Relaxed structures: amorphous In49Sn34Si12Hf5 oxide

A learned potential made each cell by melting and quenching, and DFT then relaxed it at 0 K.

A cell of the glass, with its volume free (Hf2In18O63Si4Sn12), relaxed in r2SCAN+rVV10:
99
Lattice="10.8238 0 0 0 10.8238 0 0 0 10.8238" pbc="T T T"
O 10.033 3.835 0.126
O 6.306 9.586 0.124
O 10.011 9.855 0.109
Hf 8.198 0.033 0.217
O 3.531 9.002 0.232
In 5.042 1.633 0.341
O 5.298 3.732 0.265
O 5.842 7.019 0.365
In 1.52 9.935 0.423
O 7.65 4.979 0.543
Sn 8.18 3.111 0.824
O 3.558 5.753 0.912
In 0.52 2.364 1.023
O 6.905 1.469 1.205
O 8.842 7.168 1.172
O 9.375 1.501 1.34
Sn 5.019 8.653 1.557
In 1.866 6.706 1.705
O 1.278 0.581 1.794
O 2.082 3.535 1.779
Sn 4.073 4.059 1.907
O 0.955 8.529 1.902
Sn 7.177 6.316 1.978
O 8.116 10.036 2.077
In 9.744 8.737 2.176
O 4.534 2.164 2.361
O 0.602 5.47 2.839
O 6.176 7.762 2.919
O 4.452 10.156 2.93
O 8.191 3.402 2.954
O 5.779 4.885 2.956
In 8.107 1.048 3.066
O 3.463 7.535 3.105
O 0.285 2.919 3.28
Si 1.514 4.143 3.29
O 3.105 4.679 3.574
O 8.318 6.165 3.742
In 0.943 0.801 3.767
Sn 4.594 1.214 4.139
In 9.779 4.509 4.137
O 9.349 8.651 4.231
O 9.709 0.609 4.251
O 6.581 1.648 4.293
O 2.687 1.776 4.4
In 4.571 6.036 4.375
Sn 6.765 3.704 4.541
Sn 3.578 9.038 4.468
O 1.759 9.848 4.621
Si 8.898 7.266 4.879
O 1.078 4.351 5.031
O 4.814 3.107 5.333
O 10.139 6.351 5.435
O 4.974 7.856 5.451
O 4.631 10.509 5.525
O 8.439 3.955 5.643
O 6.133 5.287 5.669
O 3.233 5.761 6.034
O 0.724 0.957 6.116
In 1.956 2.789 6.065
In 1.255 6.275 6.141
O 7.858 7.513 6.142
In 6.398 9.148 6.149
Sn 9.559 0.312 6.162
O 7.571 10.758 6.43
O 2.546 8.254 6.465
Sn 1.598 9.989 6.678
Si 4.89 3.17 7.005
O 10.46 9.554 7.056
In 7.639 5.452 7.169
O 3.6 2.198 7.342
O 6.415 2.704 7.302
In 4.316 6.938 7.34
O 9.127 1.69 7.474
O 1.098 3.228 7.87
O 4.621 4.464 7.928
O 0.59 6.627 8.045
O 5.416 8.848 8.144
O 2.513 0.005 8.193
Sn 7.286 1.145 8.185
O 6.06 6.363 8.542
O 8.955 4.769 8.594
In 10.054 2.994 8.838
Sn 2.333 2.032 9.03
In 9.934 9.016 9.004
O 3.093 6.693 9.126
O 8.056 10.171 9.055
O 5.586 0.867 9.221
O 8.585 7.464 9.215
Si 1.491 7.069 9.297
In 4.17 10.124 9.301
O 1.241 8.714 9.428
Sn 6.703 8.009 9.609
O 0.567 1.559 9.886
O 8.19 1.971 9.869
O 2.948 3.695 9.926
Hf 4.314 5.07 9.851
In 9.487 5.852 10.389
O 3.225 0.863 10.509
O 0.802 6.402 10.624

A cell of the glass, with its volume free (Hf2In18O65Si4Sn13), relaxed in r2SCAN+rVV10:
102
Lattice="11.085 0 0 0 11.085 0 0 0 11.085" pbc="T T T"
O 10.509 5.673 0.071
Sn 8.659 6.622 0.377
O 4.36 8.822 0.416
O 0.099 8.427 0.625
Sn 4.194 6.816 0.668
O 6.139 10.859 0.787
Sn 0.933 6.649 0.954
Sn 6.499 8.918 0.999
O 3.799 3.771 1.129
O 8.485 8.454 1.415
O 2.859 0.356 1.499
Sn 10.063 1.975 1.668
O 8.137 2.448 1.676
O 8.499 5.514 2.014
O 5.711 7.228 1.95
O 2.711 7.062 2.074
O 10.736 0.237 2.244
In 10.157 9.275 2.305
O 5.343 1.967 2.379
In 4.753 11.068 2.446
Si 4.203 3.133 2.583
O 10.776 3.481 2.689
O 0.369 6.158 2.844
O 6.274 9.64 3.086
O 2.947 2.416 3.223
In 1.601 10.893 3.18
In 6.967 3.046 3.323
O 5.071 4.196 3.507
Hf 9.69 5.224 3.535
O 0.867 8.818 3.493
Sn 2.042 6.926 3.944
In 5.631 7.785 3.921
O 3.437 10.186 3.875
In 1.27 3.202 3.988
O 9.394 9.727 4.205
O 8.436 3.913 4.528
O 0.966 1.246 4.561
O 7.035 1.378 4.596
O 2.368 4.906 4.581
O 6.487 5.993 4.682
O 9.27 6.824 4.656
In 7.56 10.437 4.691
O 3.919 7.037 4.78
O 10.9 4.265 5.315
In 10.74 8.573 5.383
Sn 4.777 5.189 5.576
O 6.808 8.51 5.598
O 1.064 7.003 5.681
O 5.314 10.83 5.866
In 3.236 10.183 5.973
O 4.815 3.197 6.091
Sn 7.798 6.709 6.107
O 1.053 9.997 6.127
O 9.938 1.508 6.326
Sn 6.108 1.592 6.41
Hf 9.193 3.427 6.424
Sn 1.317 5.063 6.425
Sn 0.779 0.904 6.537
O 7.605 10.836 6.911
O 2.737 0.855 6.957
O 3.264 5.318 7.024
O 9.473 8.135 6.96
O 8.876 5.365 7.13
O 7.596 2.608 7.199
O 6.081 5.865 7.151
O 1.465 3.089 7.305
Sn 6.09 9.497 7.282
O 4.118 8.939 7.414
In 3.513 2.697 7.778
In 9.013 0.713 8.147
O 7.328 7.995 8.123
O 5.164 1.465 8.166
O 0.804 5.733 8.246
O 10.023 3.369 8.389
Si 8.899 8.388 8.442
O 0.1 0.552 8.458
In 2.718 6.229 8.861
In 9.986 5.36 8.999
O 9.373 9.807 9.072
In 6.305 6.198 9.176
O 5.807 9.868 9.233
O 1.992 8.457 9.298
In 0.505 2.411 9.393
O 3.786 4.068 9.391
O 4.433 7.189 9.503
O 9.49 7.347 9.534
Sn 3.873 9.194 9.499
O 7.882 1.198 9.779
In 0.291 9.543 9.784
In 5.821 0.748 10.015
O 3.542 0.034 10.057
O 8.038 5.068 10.075
O 2.183 2.177 10.54
O 5.792 2.78 10.702
In 7.984 3.046 10.653
O 6.996 7.512 10.709
Si 4.597 3.879 10.787
O 10.142 2.587 10.913
O 2.446 6.006 10.927
Si 2.367 0.635 11.041
O 5.374 5.317 11.007
O 0.92 11.04 10.951

A cell of the glass, with its volume free (Hf2In18O65Si5Sn12), relaxed in r2SCAN+rVV10:
102
Lattice="10.9852 0 0 0 10.9852 0 0 0 10.9852" pbc="T T T"
O 7.162 1.789 0.177
O 2.12 8.282 0.192
O 2.569 0.557 0.385
O 10.219 7.491 0.793
O 5.444 7.616 0.95
O 0.432 1.771 0.96
In 6.118 5.557 1.109
In 8.197 7.956 1.084
O 2.875 3.049 1.189
O 4.996 0.429 1.361
In 3.432 7.282 1.441
O 8.564 0.196 1.459
Si 1.996 1.686 1.464
O 9.747 4.115 1.841
Sn 6.736 1.179 2.019
O 1.526 6.643 2.199
O 5.811 3.083 2.321
O 4.302 5.495 2.272
O 0.649 9.973 2.31
O 7.624 6.253 2.44
In 10.27 0.451 2.523
In 10.921 8.019 2.783
Sn 3.964 3.643 2.891
O 8.913 8.671 2.885
O 2.277 1.309 3.021
O 8.153 2.299 3.039
O 3.603 8.569 3.029
Si 9.464 3.272 3.172
In 2.287 10.11 3.543
O 10.677 2.265 3.596
O 6.565 0.133 3.696
O 2.246 4.063 3.848
Si 7.124 6.528 3.998
O 6.434 8.033 3.992
Sn 1.765 6.019 4.055
O 10.765 6.033 4.102
Sn 7.765 9.671 4.134
In 6.803 3.348 4.381
O 6.182 5.306 4.405
O 8.887 4.084 4.481
O 1.191 8.314 4.464
O 9.586 10.675 4.526
O 4.702 2.975 4.702
In 1.37 2.418 4.931
In 4.299 8.228 4.915
O 3.706 10.298 5.056
O 8.245 6.693 5.288
O 1.092 0.238 5.373
O 2.882 6.553 5.578
Sn 9.863 5.304 5.728
Si 10.52 10.865 5.874
O 0.329 3.787 6.105
O 7.508 9.44 6.068
O 6.895 2.29 6.206
O 5.323 7.222 6.315
O 2.804 1.994 6.471
In 1.22 7.89 6.511
Sn 4.82 2.398 6.606
O 10.074 1.154 6.735
O 10.698 9.477 6.719
Sn 2.845 10.932 6.761
Sn 7.184 7.605 6.943
O 0.11 6.246 6.982
O 2.901 8.912 7.175
O 4.791 0.514 7.298
In 8.68 2.378 7.535
O 9.082 4.44 7.479
In 6.685 10.745 7.509
In 4.553 5.969 7.785
In 0.799 4.501 8.011
O 6.706 5.9 7.982
O 8.858 7.436 8.13
O 5.06 3.633 8.151
O 2.822 4.95 8.314
O 6.262 8.858 8.272
O 8.514 10.462 8.463
O 1.93 10.879 8.579
O 7.155 1.49 8.739
In 10.048 9.084 8.683
O 0.786 7.883 8.957
Sn 8.407 5.693 9.062
In 2.72 8.939 9.299
O 4.23 7.34 9.376
O 1.391 2.995 9.493
O 9.718 1.958 9.583
In 0.69 0.993 9.794
Sn 6.175 2.924 9.803
O 10.453 5.3 9.813
O 4.389 1.865 10.098
Hf 3.128 3.943 10.095
O 7.91 4.044 10.085
Sn 5.799 8.395 10.131
O 4.434 10.072 10.127
Hf 8.426 0.292 10.309
O 10.341 10.423 10.315
O 7.398 6.707 10.565
O 5.1 4.422 10.667
Sn 0.763 6.819 10.729
In 9.915 3.51 10.928
O 2.186 5.446 10.896
O 7.36 9.509 10.864
Si 4.19 0.476 10.966

A cell of the glass, with its volume free (HfIn18O65Si5Sn13), relaxed in r2SCAN+rVV10:
102
Lattice="11.0257 0 0 0 11.0257 0 0 0 11.0257" pbc="T T T"
O 6.96 5.764 0.004
Sn 9.539 10.451 0.018
O 4.664 4.806 0.115
O 10.924 1.052 0.179
In 3.675 9.445 0.326
Si 6.113 4.156 0.466
O 2.484 0.041 0.635
O 8.126 0.559 0.717
Sn 3.689 1.639 0.787
O 9.787 4.973 0.97
In 3.679 6.292 1.242
O 5.246 2.784 1.306
O 5.031 0.108 1.55
O 10.501 9.88 1.731
O 6.95 4.234 1.919
O 6.523 7.448 1.936
In 0.873 0.581 2.048
In 8.086 5.936 2.039
O 3.289 8.219 2.005
O 2.021 5.354 2.215
O 9.485 7.392 2.153
O 2.408 2.07 2.432
In 0.05 5.813 2.543
Si 10.224 8.652 2.795
Si 5.863 0.144 2.959
O 4.663 5.383 3.101
O 10.288 1.442 3.216
Sn 5.701 3.364 3.234
O 0.551 7.855 3.19
O 7.024 10.089 3.219
O 6.666 1.561 3.33
O 9.3 4.752 3.533
O 1.729 10.638 3.716
In 8.623 0.33 3.764
In 5.641 7.156 3.843
In 2.319 8.687 3.766
In 2.756 4.515 3.924
O 9.529 9.357 4.094
O 4.705 0.035 4.152
O 4.101 2.92 4.349
O 7.606 6.711 4.349
In 2.832 1.218 4.434
In 10.585 3.113 4.357
O 0.689 4.943 4.51
O 4.189 8.392 4.73
O 6.582 4.062 4.877
Sn 8.354 5.051 5.334
O 1.337 2.419 5.497
O 1.892 7.349 5.463
In 8.41 8.312 5.508
O 8.559 0.537 5.847
O 9.162 3.265 5.847
O 3.402 5.008 5.858
Sn 4.787 10.039 5.888
O 9.619 6.502 6.014
O 6.491 9.022 6.049
O 5.502 6.475 6.065
O 3.234 0.356 6.395
Sn 5.281 4.453 6.447
Hf 0.548 6.134 6.358
Sn 3.62 7.026 6.448
O 0.508 10.16 6.671
In 7.648 2.153 6.859
O 5.52 2.518 7.021
Si 1.266 2.912 7.059
O 0.597 4.359 7.168
O 7.373 4.586 7.181
O 3.631 8.908 7.271
O 8.739 9.032 7.46
In 9.806 10.945 7.501
O 5.529 10.993 7.541
O 2.766 3.005 7.813
O 0.314 1.87 7.949
O 0.194 7.425 7.941
Sn 1.971 10.016 7.9
Sn 4.127 1.385 8.048
O 2.522 6.204 7.951
In 6.75 9.371 8.147
O 5.111 4.984 8.422
O 8.162 1.008 8.556
O 2.444 0.594 8.972
O 7.091 7.355 8.951
Sn 7.087 5.26 9.057
In 9.448 7.783 9.065
O 9.103 5.476 9.3
O 10.406 9.97 9.348
In 3.355 4.529 9.449
Sn 1.532 7.147 9.438
O 2.183 8.982 9.661
Sn 0.922 2.051 9.869
O 4.817 1.466 9.961
O 0.161 3.926 9.979
O 6.226 9.863 10.109
O 6.864 3.406 10.218
In 6.838 1.079 10.253
Si 10.254 5.145 10.451
O 10.892 6.706 10.475
O 2.576 2.858 10.615
O 2.398 5.908 10.632
O 4.645 7.722 10.793
O 8.581 8.602 10.845
Sn 6.619 7.978 10.984

A cell of the glass, with its volume free (Hf2In18O63Si4Sn12), relaxed in r2SCAN+rVV10:
99
Lattice="10.8895 0 0 0 10.8895 0 0 0 10.8895" pbc="T T T"
In 6.44 10.461 0.119
O 0.151 5.804 0.195
O 8.519 10.864 0.217
O 2.574 1.513 0.324
O 2.221 8.632 0.315
O 3.301 6.107 0.443
O 10.86 3.062 0.508
O 10.278 8.605 0.497
Hf 4.305 8.01 0.641
O 6.385 8.324 0.555
Sn 9.794 1.372 0.889
O 6.085 1.4 1.224
Sn 7.12 6.509 1.181
O 6.579 4.384 1.326
O 9.228 4.843 1.683
O 1.917 4.282 1.988
O 5.254 6.543 1.957
O 0.234 0.33 2.086
Sn 0.213 5.271 2.135
In 2.277 2.152 2.206
Sn 3.767 5.162 2.216
O 4.061 9.167 2.205
Sn 10.789 9.165 2.318
O 8.826 1.953 2.535
O 4.183 3.243 2.474
O 8.266 7.326 2.578
O 0.346 7.195 2.842
In 7.89 3.802 2.9
In 5.332 1.671 3.166
O 3.433 0.651 3.277
Si 3.302 9.902 3.384
O 1.685 9.55 3.469
O 3.135 6.452 3.567
O 9.644 9.871 3.833
O 6.292 10.826 3.755
O 1.183 2.17 4.007
In 8.222 0.716 4.138
Si 7.747 7.024 4.096
O 0.414 4.774 4.152
O 7.44 5.42 4.182
O 6.878 2.626 4.323
O 6.398 7.928 4.367
In 0.49 0.215 4.521
In 1.311 6.8 4.652
O 3.971 9.408 4.791
Si 1.213 3.535 4.892
O 2.781 3.964 5.009
In 4.532 7.139 5.073
O 8.903 7.364 5.202
O 9.823 1.352 5.364
O 5.075 5.151 5.427
Sn 5.862 9.75 5.421
O 7.697 10.37 5.913
In 6.913 4.024 6.034
O 2.726 7.277 6.041
O 0.507 9.57 5.989
Si 3.944 4.225 6.114
O 9.121 4.231 6.086
In 9.4 9.287 6.315
O 0.737 3.3 6.422
O 4.829 2.925 6.524
O 0.285 6.478 6.511
O 5.557 8.217 6.779
Sn 9.176 6.112 6.89
Sn 9.68 2.462 7.019
O 5.271 0.1 7.068
O 7.676 2.408 7.257
In 1.585 8.346 7.342
O 3.278 4.869 7.432
O 7.242 5.677 7.383
O 8.8 7.939 7.811
O 9.366 0.193 7.878
In 7.27 0.468 7.871
In 1.048 4.938 7.868
In 4.406 1.83 8.212
O 2.802 9.621 8.337
In 4.775 9.265 8.397
O 2.475 1.379 8.591
O 10.043 5.52 8.682
In 6.975 7.31 8.694
O 10.523 2.99 8.753
O 2.007 6.688 8.896
O 0.235 8.709 8.898
O 6.92 9.542 9.044
Hf 3.672 5.417 9.436
O 4.914 7.114 9.43
O 6.039 1.34 9.462
O 2.034 4.149 9.595
In 9.661 9.937 9.606
O 4.933 3.843 9.713
Sn 1.244 2.356 9.861
O 0.238 0.543 10.25
In 2.372 10.53 10.168
O 7.933 6.067 10.313
Sn 0.832 7.499 10.343
Sn 9.473 4.557 10.359
O 8.331 2.899 10.516
O 4.463 9.868 10.463
Sn 6.336 2.906 10.799

A cell of the glass, with its volume free (Hf2In18O65Si4Sn13), relaxed in r2SCAN+rVV10:
102
Lattice="11.0748 0 0 0 11.0748 0 0 0 11.0748" pbc="T T T"
O 8.941 4.728 0.046
O 11.072 1.354 0.079
O 0.736 4.541 0.06
Si 9.743 0.519 0.402
O 6.357 3.336 0.47
O 5.26 8.736 0.725
O 2.842 7.206 0.785
O 6.167 6.355 0.942
O 3.108 10.726 1.001
O 3.382 2.618 1.063
In 1.919 9.057 1.084
O 5.683 0.231 1.519
In 7.141 1.631 1.527
Hf 9.762 7.604 1.546
In 7.428 4.944 1.637
In 10.526 4.146 1.687
Sn 4.578 7.254 1.899
O 9.394 0.389 1.977
O 8.641 3.158 2.117
O 0.152 8.929 2.138
O 9.445 5.868 2.315
In 3.217 3.767 2.67
In 4.046 0.102 2.823
O 8.636 8.606 2.837
O 4.171 5.55 2.902
O 1.191 4.136 3.006
O 3.445 8.667 2.953
In 10.035 10.194 3.45
O 7.017 1.649 3.593
O 3.961 1.982 3.679
O 5.791 7.307 3.673
O 6.92 4.675 3.787
Sn 8.208 3.179 4.139
O 10.058 3.872 4.133
O 0.889 1.976 4.396
Si 0.533 3.546 4.411
In 7.264 8.519 4.412
O 5.528 10.065 4.419
O 2.732 10.738 4.551
Sn 5.276 5.632 4.705
Sn 3.807 9.034 4.881
O 4.021 4.07 4.963
O 8.501 10.133 5.037
Si 4.172 2.48 5.21
O 0.048 10.395 5.24
In 6.931 0.44 5.294
O 8.509 1.97 5.699
O 0.969 4.425 5.712
O 3.918 7.093 5.658
Sn 1.433 0.689 5.828
O 5.534 1.954 5.903
O 9.51 7.249 5.909
O 1.409 6.962 6.112
O 2.998 2.048 6.268
O 6.824 8.036 6.397
O 6.103 5.347 6.508
In 9.849 9.303 6.532
O 9.283 4.579 6.737
Sn 10.854 5.941 6.683
O 3.674 9.42 6.815
Si 2.805 6.704 6.856
O 0.385 2.221 7.098
In 7.889 6.355 7.237
Sn 9.43 2.576 7.34
O 3.393 5.243 7.299
O 6.582 10.878 7.356
In 2.044 3.609 7.456
O 1.681 0.095 7.78
In 5.559 9.063 7.804
O 0.317 8.749 7.864
In 5.516 1.522 7.963
O 9.777 0.626 8.116
O 8.737 9.163 8.321
O 7.556 2 8.395
O 0.854 5.227 8.397
Sn 5.202 5.328 8.42
O 2.756 7.382 8.376
Sn 2.242 9.369 8.429
O 4.846 3.356 8.508
O 9.703 6.606 8.537
O 7.152 5.115 8.932
O 5.69 7.272 8.854
Sn 8.117 10.995 9.013
In 0.581 1.35 9.176
O 9.885 3.258 9.175
O 2.259 2.628 9.279
O 4.019 9.743 9.289
Hf 10.33 8.52 9.591
Sn 10.388 5.145 9.802
O 6.619 9.96 9.889
O 4.909 1.232 9.954
In 7.755 3.379 9.966
O 3.929 5.082 10.119
O 1.174 9.351 10.176
Sn 3.951 3.013 10.349
In 2.106 6.101 10.283
In 6.713 7.815 10.597
O 9.68 10.24 10.564
O 8.341 1.225 10.843
O 0.05 7.025 10.819
Sn 4.832 10.526 10.935
O 8.713 7.822 10.951
